Relaxed crystal structures

MnPtO4 (P2/m), relaxed in r2SCAN+U:
{"group": "P2/m", "cell": {"a": 4.398, "b": 3.041, "c": 4.529, "beta": 89.98}, "sites": [["Mn", "1a", 0, 0, 0], ["Pt", "1h", 0.5, 0.5, 0.5], ["O", "2m", 0.2735, 0, 0.3246], ["O", "2n", 0.7912, 0.5, 0.165]]}

MnPdO4 (Fdd2), relaxed in r2SCAN+U:
{"group": "Fdd2", "cell": {"a": 8.694, "b": 9.095, "c": 5.966}, "sites": [["Mn", "8a", 0, 0, 0], ["Pd", "8a", 0, 0, 0.5025], ["O", "16b", 0.1381, 0.164, 0.0131], ["O", "16b", 0.1354, 0.1729, 0.4923]]}

MnPdO4 (P21212), relaxed in r2SCAN+U:
{"group": "P2_12_12", "cell": {"a": 4.36, "b": 4.948, "c": 5.447}, "sites": [["Mn", "2a", 0, 0, 0.8945], ["Pd", "2b", 0, 0.5, 0.6086], ["O", "4c", 0.2617, 0.1796, 0.1301], ["O", "4c", 0.742, 0.3329, 0.3479]]}

MnPdO4 (P21212), relaxed in HSE06:
{"group": "P2_12_12", "cell": {"a": 4.34, "b": 4.922, "c": 5.403}, "sites": [["Mn", "2a", 0, 0, 0.8928], ["Pd", "2b", 0, 0.5, 0.6103], ["O", "4c", 0.2645, 0.1786, 0.1294], ["O", "4c", 0.7373, 0.3345, 0.3508]]}

MnPdO4 (P2/m), relaxed in r2SCAN+U:
{"group": "P2/m", "cell": {"a": 4.37, "b": 2.987, "c": 4.529, "beta": 89.9}, "sites": [["Mn", "1a", 0, 0, 0], ["Pd", "1h", 0.5, 0.5, 0.5], ["O", "2m", 0.2641, 0, 0.3301], ["O", "2n", 0.7866, 0.5, 0.1593]]}

MnPdO4 (P21/c), relaxed in r2SCAN+U:
{"group": "P2_1/c", "cell": {"a": 5.936, "b": 4.455, "c": 9.55, "beta": 89.97}, "sites": [["Mn", "4e", 0.1223, -0.0197, 0.8664], ["Pd", "4e", 0.6279, -0.0187, 0.8662], ["O", "4e", 0.1151, 0.217, 0.0351], ["O", "4e", 0.6331, 0.2266, 0.0413], ["O", "4e", 0.1118, 0.7972, 0.2154], ["O", "4e", 0.6367, 0.7944, 0.2049]]}
